Relaxed structures from a DFT study of Hf(NMe2)4 adsorbed on bare Mo(110)

They can include metastable forms and reference structures, such as a clean host or a free molecule. Learned potentials proposed many of the starting structures, and made any amorphous part.

A slab (C8H24HfMo64N4), relaxed in r2SCAN+rVV10 with the first 32 atoms held:
101
Lattice="10.8912 0 0 -3.6304 10.2683 0 0 0 31" pbc="T T F"
Mo 0.908 1.284 5
Mo 3.63 1.284 5
Mo 6.353 1.284 5
Mo 9.076 1.284 5
Mo 0 3.851 5
Mo 2.723 3.851 5
Mo 5.446 3.851 5
Mo 8.168 3.851 5
Mo -0.908 6.418 5
Mo 1.815 6.418 5
Mo 4.538 6.418 5
Mo 7.261 6.418 5
Mo -1.815 8.985 5
Mo 0.908 8.985 5
Mo 3.63 8.985 5
Mo 6.353 8.985 5
Mo 0 0 7.223
Mo 2.723 0 7.223
Mo 5.446 0 7.223
Mo 8.168 0 7.223
Mo -0.908 2.567 7.223
Mo 1.815 2.567 7.223
Mo 4.538 2.567 7.223
Mo 7.261 2.567 7.223
Mo -1.815 5.134 7.223
Mo 0.908 5.134 7.223
Mo 3.63 5.134 7.223
Mo 6.353 5.134 7.223
Mo -2.723 7.701 7.223
Mo 0 7.701 7.223
Mo 2.723 7.701 7.223
Mo 5.446 7.701 7.223
Mo 6.358 1.281 9.444
Mo 2.723 3.852 9.45
Mo -0.902 6.416 9.441
Mo 0.905 8.986 9.444
Mo 6.353 8.983 9.448
Mo 0.91 1.281 9.458
Mo 3.634 1.282 9.454
Mo 9.073 1.286 9.452
Mo -0.004 3.855 9.452
Mo 5.427 3.861 9.462
Mo 8.15 3.863 9.462
Mo 1.835 6.408 9.463
Mo 4.563 6.401 9.453
Mo 7.245 6.43 9.462
Mo -1.814 8.984 9.453
Mo 3.645 8.969 9.463
Mo -2.703 7.729 11.547
Mo 2.736 7.697 11.546
Mo 0 0.016 11.574
Mo 8.157 0.019 11.566
Mo 4.531 2.534 11.553
Mo 7.274 2.529 11.575
Mo -0.894 2.554 11.585
Mo 1.799 2.555 11.568
Mo -1.783 5.127 11.58
Mo 0.891 5.146 11.574
Mo 0.005 7.726 11.569
Mo -0.892 10.259 11.591
Mo 1.801 10.256 11.578
Mo 3.619 5.098 11.746
Mo 6.347 5.136 11.721
Mo 5.466 7.724 11.764
H 8.994 4.69 13.733
N 6.873 4.796 13.936
H 7.583 2.788 13.969
H 1.071 5.243 13.957
N 5.334 8.113 14.03
N 3.189 5.022 14.067
H 8.334 6.34 14.069
H 5.832 2.966 14.227
H 2.175 3.166 14.229
H 1.964 6.758 14.209
H 3.246 8.45 14.244
H 3.93 3.033 14.254
C 8.204 5.279 14.282
Hf 5.093 5.997 14.265
H 7.444 8.168 14.308
H 6.663 9.746 14.28
H 4.22 9.914 14.261
C 6.796 3.423 14.44
C 1.955 5.698 14.463
C 3.097 3.652 14.591
C 6.544 8.704 14.617
C 4.2 8.858 14.588
H 8.451 5.093 15.337
H 6.98 3.386 15.524
H 1.755 5.585 15.539
H 3.072 3.644 15.69
H 6.484 8.707 15.714
H 4.229 8.841 15.688
N 5.209 5.955 16.347
H 7.239 6.548 16.36
H 3.219 5.475 16.843
C 6.444 6.252 17.046
C 4.176 5.679 17.321
H 6.807 5.385 17.622
H 6.314 7.078 17.763
H 4.428 4.809 17.948
H 4.029 6.53 18.004

A slab (C8H24HfMo64N4), relaxed in rev-vdW-DF2 with the first 32 atoms held:
101
Lattice="10.9054 0 0 -3.6351 10.2817 0 0 0 31.0403" pbc="T T F"
Mo 0.909 1.286 5.006
Mo 3.635 1.286 5.006
Mo 6.361 1.286 5.006
Mo 9.088 1.286 5.006
Mo 0 3.856 5.006
Mo 2.727 3.856 5.006
Mo 5.453 3.856 5.006
Mo 8.179 3.856 5.006
Mo -0.909 6.426 5.006
Mo 1.817 6.426 5.006
Mo 4.544 6.426 5.006
Mo 7.27 6.426 5.006
Mo -1.817 8.997 5.006
Mo 0.909 8.997 5.006
Mo 3.635 8.997 5.006
Mo 6.361 8.997 5.006
Mo 0 0 7.232
Mo 2.727 0 7.232
Mo 5.453 0 7.232
Mo 8.179 0 7.232
Mo -0.909 2.57 7.232
Mo 1.817 2.57 7.232
Mo 4.544 2.57 7.232
Mo 7.27 2.57 7.232
Mo -1.817 5.141 7.232
Mo 0.909 5.141 7.232
Mo 3.635 5.141 7.232
Mo 6.361 5.141 7.232
Mo -2.727 7.711 7.232
Mo 0 7.711 7.232
Mo 2.727 7.711 7.232
Mo 5.453 7.711 7.232
Mo 0.905 1.288 9.466
Mo 3.638 1.282 9.463
Mo 6.358 1.289 9.453
Mo 9.086 1.287 9.463
Mo -0.002 3.856 9.464
Mo 2.728 3.858 9.462
Mo 5.435 3.871 9.474
Mo 8.181 3.854 9.456
Mo -0.914 6.428 9.453
Mo 1.836 6.412 9.475
Mo 4.519 6.444 9.463
Mo 7.249 6.437 9.474
Mo -1.814 8.994 9.463
Mo 0.93 8.982 9.474
Mo 3.654 8.983 9.475
Mo 6.36 8.993 9.462
Mo 0.018 0.011 11.587
Mo 2.709 0.012 11.597
Mo 5.442 0.028 11.586
Mo 8.195 0.03 11.564
Mo 1.813 2.55 11.587
Mo 4.555 2.553 11.581
Mo 7.287 2.584 11.585
Mo 9.984 2.579 11.606
Mo 0.886 5.115 11.565
Mo 9.08 5.121 11.586
Mo 6.342 5.155 11.561
Mo -2.706 7.707 11.581
Mo -0.03 7.712 11.586
Mo 3.603 5.117 11.784
Mo 2.749 7.695 11.753
Mo 5.465 7.749 11.784
H 0.083 8.124 13.816
H 1.454 10.067 13.811
N 2.22 8.071 13.964
H 4.686 2.78 14.061
N 3.718 4.69 14.065
H 0.794 6.491 14.143
H 8.028 7.509 14.064
N 5.904 7.784 14.064
H 3.231 9.944 14.134
H 5.787 4.172 14.227
H 7.083 6.007 14.23
H 1.596 4.745 14.333
Hf 3.982 6.824 14.294
H 5.142 9.766 14.329
H 2.302 3.121 14.354
C 0.904 7.561 14.356
C 2.26 9.484 14.351
H 6.909 9.643 14.355
C 4.793 3.798 14.517
C 7.104 7.069 14.52
C 2.473 4.173 14.665
C 5.974 9.131 14.664
H 0.687 7.734 15.43
H 2.026 9.635 15.424
H 4.757 3.649 15.615
H 7.23 7.154 15.618
H 2.526 4.208 15.772
H 5.956 9.069 15.771
H 5.528 5.721 16.34
N 3.794 6.96 16.365
H 2.125 8.153 16.859
C 4.842 6.215 17.051
C 2.93 7.585 17.341
H 4.426 5.418 17.702
H 5.465 6.872 17.693
H 2.457 6.836 18.01
H 3.49 8.287 17.995

A slab (C8H24HfMo64N4), relaxed in vdW-DF2 with the first 32 atoms held:
101
Lattice="11.1831 0 0 -3.7277 10.5435 0 0 0 31.8308" pbc="T T F"
Mo 0.932 1.318 5.134
Mo 3.727 1.318 5.134
Mo 6.523 1.318 5.134
Mo 9.319 1.318 5.134
Mo 0 3.954 5.134
Mo 2.796 3.954 5.134
Mo 5.592 3.954 5.134
Mo 8.387 3.954 5.134
Mo -0.932 6.59 5.134
Mo 1.864 6.59 5.134
Mo 4.66 6.59 5.134
Mo 7.456 6.59 5.134
Mo -1.864 9.226 5.134
Mo 0.932 9.226 5.134
Mo 3.727 9.226 5.134
Mo 6.523 9.226 5.134
Mo 0 0 7.417
Mo 2.796 0 7.417
Mo 5.592 0 7.417
Mo 8.387 0 7.417
Mo -0.932 2.636 7.417
Mo 1.864 2.636 7.417
Mo 4.66 2.636 7.417
Mo 7.456 2.636 7.417
Mo -1.864 5.272 7.417
Mo 0.932 5.272 7.417
Mo 3.727 5.272 7.417
Mo 6.523 5.272 7.417
Mo -2.796 7.907 7.417
Mo 0 7.907 7.417
Mo 2.796 7.907 7.417
Mo 5.592 7.907 7.417
Mo 0.928 1.321 9.707
Mo 3.727 1.316 9.699
Mo 6.522 1.32 9.694
Mo 9.315 1.319 9.705
Mo -0.002 3.957 9.705
Mo 2.798 3.958 9.708
Mo 5.569 3.971 9.719
Mo 8.391 3.951 9.699
Mo -0.935 6.59 9.694
Mo 1.895 6.574 9.73
Mo 4.63 6.61 9.723
Mo 7.431 6.605 9.719
Mo -1.863 9.227 9.699
Mo 0.956 9.208 9.718
Mo 3.752 9.202 9.729
Mo 6.52 9.222 9.708
Mo 6.511 5.281 11.848
Mo 0.017 0.011 11.878
Mo 2.779 0.012 11.885
Mo 5.581 0.028 11.856
Mo 8.398 0.025 11.864
Mo 1.859 2.616 11.878
Mo 4.666 2.61 11.861
Mo 7.471 2.644 11.88
Mo 10.236 2.646 11.899
Mo 0.912 5.252 11.863
Mo 9.317 5.254 11.88
Mo -2.769 7.911 11.861
Mo -0.03 7.908 11.855
Mo 3.694 5.252 12.127
Mo 2.84 7.875 12.111
Mo 5.598 7.947 12.126
H 0.172 8.252 14.446
N 3.841 4.83 14.527
N 6.042 7.958 14.528
N 2.315 8.241 14.506
H 1.578 10.253 14.455
H 4.862 2.942 14.579
H 8.166 7.644 14.572
H 5.925 4.344 14.701
H 7.211 6.166 14.704
H 0.892 6.652 14.692
H 3.327 10.118 14.699
H 1.714 4.838 14.814
Hf 4.091 6.992 14.775
H 7.063 9.816 14.845
H 5.31 9.956 14.81
H 2.443 3.237 14.85
C 0.994 7.705 14.942
C 2.372 9.664 14.948
C 4.952 3.954 15.004
C 7.246 7.214 15.003
C 2.59 4.285 15.145
C 6.129 9.321 15.142
H 0.844 7.826 16.023
H 2.209 9.759 16.03
H 4.928 3.85 16.097
H 7.341 7.277 16.095
H 2.649 4.334 16.242
H 6.103 9.252 16.239
N 4.031 7.033 16.901
H 5.787 5.815 16.953
H 2.332 8.207 17.398
C 5.085 6.302 17.632
C 3.132 7.653 17.883
H 4.658 5.519 18.278
H 5.669 6.976 18.279
H 2.667 6.896 18.536
H 3.674 8.353 18.539
